Relaxed crystal structures

Y3Zr4O12F (R3), relaxed in HSE06:
{"group": "R3", "cell": {"a": 9.693, "c": 8.964}, "sites": [["Zr", "3a", 0, 0, 0.012], ["Zr", "9b", 0.8736, 0.5984, 0.9865], ["Y", "9b", 0.126, 0.4222, 0.0142], ["F", "3a", 0, 0, 0.2621], ["O", "9b", 0.8023, 0.9696, 0.8906], ["O", "9b", 0.2021, 0.0351, 0.6075], ["O", "9b", 0.229, 0.0506, 0.0951], ["O", "9b", 0.7555, 0.9687, 0.4113]]}

K3Zr(SO4)3F (R3), relaxed in HSE06:
{"group": "R3", "cell": {"a": 9.47, "c": 11.652}, "sites": [["Zr", "3a", 0, 0, 0.0262], ["K", "9b", 0.1375, 0.379, 0.3878], ["S", "9b", 0.2966, 0.2056, 0.2386], ["O", "9b", 0.2164, 0.1042, 0.1304], ["O", "9b", 0.4588, 0.2077, 0.2537], ["O", "9b", 0.1974, 0.1242, 0.3357], ["O", "9b", 0.3329, 0.37, 0.219], ["F", "3a", 0, 0, 0.7064]]}

MgZr3Sn3O13 (P63), relaxed in HSE06:
{"group": "P6_3", "cell": {"a": 10.745, "c": 4.852}, "sites": [["Mg", "2a", 0, 0, -0.0017], ["Zr", "6c", 0.1151, 0.7991, 0.0036], ["Sn", "6c", 0.8604, 0.4589, 0], ["O", "6c", 0.1316, 0.9629, 0.2483], ["O", "6c", 0.2127, 0.7282, 0.275], ["O", "6c", 0.9148, 0.6425, 0.2271], ["O", "6c", 0.035, 0.5984, 0.7806], ["O", "2b", "2/3", "1/3", 0.1965]]}

LiZr2Sn3TaO13 (P21), relaxed in HSE06:
{"group": "P2_1", "cell": {"a": 10.732, "b": 4.741, "c": 10.706, "beta": 120.07}, "sites": [["Li", "2a", -0.0027, 0.0077, 1.002], ["Ta", "2a", 0.8015, 0.0047, 0.1059], ["Zr", "2a", 0.3065, -0.0008, 0.1964], ["Zr", "2a", 0.887, 0.0081, 0.6916], ["Sn", "2a", 0.4578, -0.0101, 0.8606], ["Sn", "2a", 0.4013, -0.0036, 0.5413], ["Sn", "2a", 0.1401, 0.0028, 0.5995], ["O", "2a", 0.953, 0.2455, 0.1358], ["O", "2a", 0.1758, 0.2653, 0.031], ["O", "2a", 0.8662, 0.2562, 0.8304], ["O", "2a", 0.7318, 0.2633, 0.2096], ["O", "2a", 0.4848, 0.2682, 0.2705], ["O", "2a", 0.79, 0.2768, 0.5179], ["O", "2a", 0.6463, 0.2228, 0.9223], ["O", "2a", 0.2716, 0.2316, 0.3551], ["O", "2a", 0.095, 0.2458, 0.7367], ["O", "2a", 0.6019, 0.7827, 0.0395], ["O", "2a", 0.4367, 0.779, 0.4004], ["O", "2a", 0.9629, 0.7934, 0.5605], ["O", "2a", 0.334, 0.1962, 0.6686]]}

LiGaZrSn2Ta2O13 (P21), relaxed in HSE06:
{"group": "P2_1", "cell": {"a": 10.626, "b": 4.695, "c": 10.586, "beta": 120.83}, "sites": [["Li", "2a", 0.9983, 0.0077, 0.0077], ["Ta", "2a", 0.7899, 0.0088, 0.1037], ["Ta", "2a", 0.31, 0.0022, 0.1973], ["Zr", "2a", 0.8885, 0.0014, 0.6943], ["Ga", "2a", 0.4554, 1.0171, 0.8702], ["Sn", "2a", 0.4052, 0.9884, 0.5483], ["Sn", "2a", 0.1441, -0.0003, 0.6038], ["O", "2a", 0.9493, 0.2437, 0.1319], ["O", "2a", 0.1809, 0.2531, 0.0417], ["O", "2a", 0.8599, 0.2642, 0.8279], ["O", "2a", 0.7258, 0.27, 0.2008], ["O", "2a", 0.4764, 0.2473, 0.2692], ["O", "2a", 0.7887, 0.2686, 0.5154], ["O", "2a", 0.6439, 0.233, 0.9085], ["O", "2a", 0.273, 0.2224, 0.3541], ["O", "2a", 0.0966, 0.2458, 0.741], ["O", "2a", 0.5954, 0.7986, 0.0301], ["O", "2a", 0.4324, 0.7752, 0.3975], ["O", "2a", 0.9625, 0.7902, 0.5605], ["O", "2a", 0.3424, 0.1854, 0.6792]]}

LiGa2ZrTa3O13 (P21), relaxed in HSE06:
{"group": "P2_1", "cell": {"a": 10.523, "b": 4.664, "c": 10.35, "beta": 119.74}, "sites": [["Li", "2a", 0.0055, 0.002, 0.0083], ["Ta", "2a", 0.7891, 0.0009, 0.1019], ["Ta", "2a", 0.3176, 0.0064, 0.2081], ["Ta", "2a", 0.8908, -0.0059, 0.6953], ["Ga", "2a", 0.4583, 0.0047, 0.8656], ["Ga", "2a", 0.4263, 0.0105, 0.5572], ["Zr", "2a", 0.1501, 0.9938, 0.5959], ["O", "2a", 0.953, 0.2493, 0.1347], ["O", "2a", 0.1812, 0.2503, 0.0456], ["O", "2a", 0.8648, 0.2483, 0.8234], ["O", "2a", 0.7229, 0.2647, 0.1993], ["O", "2a", 0.4753, 0.2598, 0.2708], ["O", "2a", 0.7978, 0.2349, 0.5261], ["O", "2a", 0.6468, 0.2324, 0.9059], ["O", "2a", 0.2614, 0.2308, 0.3522], ["O", "2a", 0.0949, 0.2413, 0.7416], ["O", "2a", 0.5968, 0.7918, 0.033], ["O", "2a", 0.4309, 0.7959, 0.4059], ["O", "2a", 0.9666, 0.7801, 0.5707], ["O", "2a", 0.3489, 0.1741, 0.6713]]}

LiZr2Sn3SbO13 (P21), relaxed in HSE06:
{"group": "P2_1", "cell": {"a": 10.745, "b": 4.719, "c": 10.734, "beta": 120.18}, "sites": [["Li", "2a", 0.9947, 0.0041, 0.0043], ["Sb", "2a", 0.7929, 0.0059, 0.1033], ["Zr", "2a", 0.3029, 1.0033, 0.1979], ["Zr", "2a", 0.8944, 0.0061, 0.6971], ["Sn", "2a", 0.4583, 0.9887, 0.858], ["Sn", "2a", 0.3997, 0.9942, 0.5395], ["Sn", "2a", 0.1395, 0.007, 0.5976], ["O", "2a", 0.9546, 0.2425, 0.1369], ["O", "2a", 0.1775, 0.262, 0.03], ["O", "2a", 0.8661, 0.2535, 0.8318], ["O", "2a", 0.7307, 0.2599, 0.2116], ["O", "2a", 0.4849, 0.2675, 0.2706], ["O", "2a", 0.7909, 0.2779, 0.519], ["O", "2a", 0.6465, 0.2261, 0.9253], ["O", "2a", 0.2704, 0.2321, 0.3537], ["O", "2a", 0.0942, 0.2479, 0.7351], ["O", "2a", 0.6024, 0.7861, 0.0411], ["O", "2a", 0.4384, 0.779, 0.4003], ["O", "2a", 0.9639, 0.7972, 0.5612], ["O", "2a", 0.3344, 0.197, 0.669]]}

LiScZrSn2Ta2O13 (P21), relaxed in HSE06:
{"group": "P2_1", "cell": {"a": 10.685, "b": 4.7, "c": 10.655, "beta": 120.06}, "sites": [["Li", "2a", 1, 0.0033, 0.0063], ["Ta", "2a", 0.7954, 0.0066, 0.1094], ["Ta", "2a", 0.3063, 0.0058, 0.1958], ["Zr", "2a", 0.8889, -0.0008, 0.6944], ["Sc", "2a", 0.4589, 0.0028, 0.8642], ["Sn", "2a", 0.403, 0.9872, 0.5432], ["Sn", "2a", 0.1416, 0.001, 0.5992], ["O", "2a", 0.9536, 0.2424, 0.1328], ["O", "2a", 0.1802, 0.253, 0.0423], ["O", "2a", 0.8576, 0.2644, 0.8264], ["O", "2a", 0.7363, 0.2604, 0.2107], ["O", "2a", 0.4756, 0.2536, 0.2691], ["O", "2a", 0.7892, 0.266, 0.5181], ["O", "2a", 0.6503, 0.2426, 0.9143], ["O", "2a", 0.2724, 0.2219, 0.3513], ["O", "2a", 0.0914, 0.2439, 0.738], ["O", "2a", 0.6103, 0.7962, 0.0418], ["O", "2a", 0.4343, 0.7766, 0.3964], ["O", "2a", 0.9636, 0.7909, 0.5615], ["O", "2a", 0.3336, 0.1906, 0.6643]]}

LiGaZrSn2Ta2O13 (C2221), relaxed in HSE06:
{"group": "C222_1", "cell": {"a": 37.188, "b": 5.123, "c": 4.783}, "sites": [["Li", "4a", 0.9793, 0, 0], ["Ta", "4a", 0.5364, 0, 0], ["Ta", "4a", 0.085, 0, 0], ["Ga", "4a", 0.3895, 0, 0], ["Sn", "4a", 0.8401, 0, 0], ["Zr", "4a", 0.6832, 0, 0], ["Sn", "4a", 0.2378, 0, 0], ["O", "4b", 0, 0.3526, 0.25], ["O", "8c", 0.043, 0.8228, 0.2006], ["O", "8c", 0.0767, 0.326, 0.2325], ["O", "8c", 0.116, 0.8298, 0.265], ["O", "8c", 0.1496, 0.3301, 0.283], ["O", "8c", 0.1941, 0.8332, 0.2274], ["O", "8c", 0.228, 0.3289, 0.2283]]}

LiGaZrSn2Ta2O13 (C2221), relaxed in HSE06:
{"group": "C222_1", "cell": {"a": 40.034, "b": 4.817, "c": 4.656}, "sites": [["Li", "4a", 0.9981, 0, 0], ["Ta", "4a", 0.5355, 0, 0], ["Ga", "4a", 0.6122, 0, 0], ["Zr", "4a", 0.6887, 0, 0], ["Sn", "4a", 0.7698, 0, 0], ["Sn", "4a", 0.8502, 0, 0], ["Ta", "4a", 0.9272, 0, 0], ["O", "4b", 0, 0.3396, 0.25], ["O", "8c", 0.0372, 0.8259, 0.2593], ["O", "8c", 0.0722, 0.3179, 0.2139], ["O", "8c", 0.1088, 0.8102, 0.2958], ["O", "8c", 0.148, 0.3095, 0.1996], ["O", "8c", 0.1896, 0.8128, 0.3041], ["O", "8c", 0.23, 0.308, 0.1996]]}
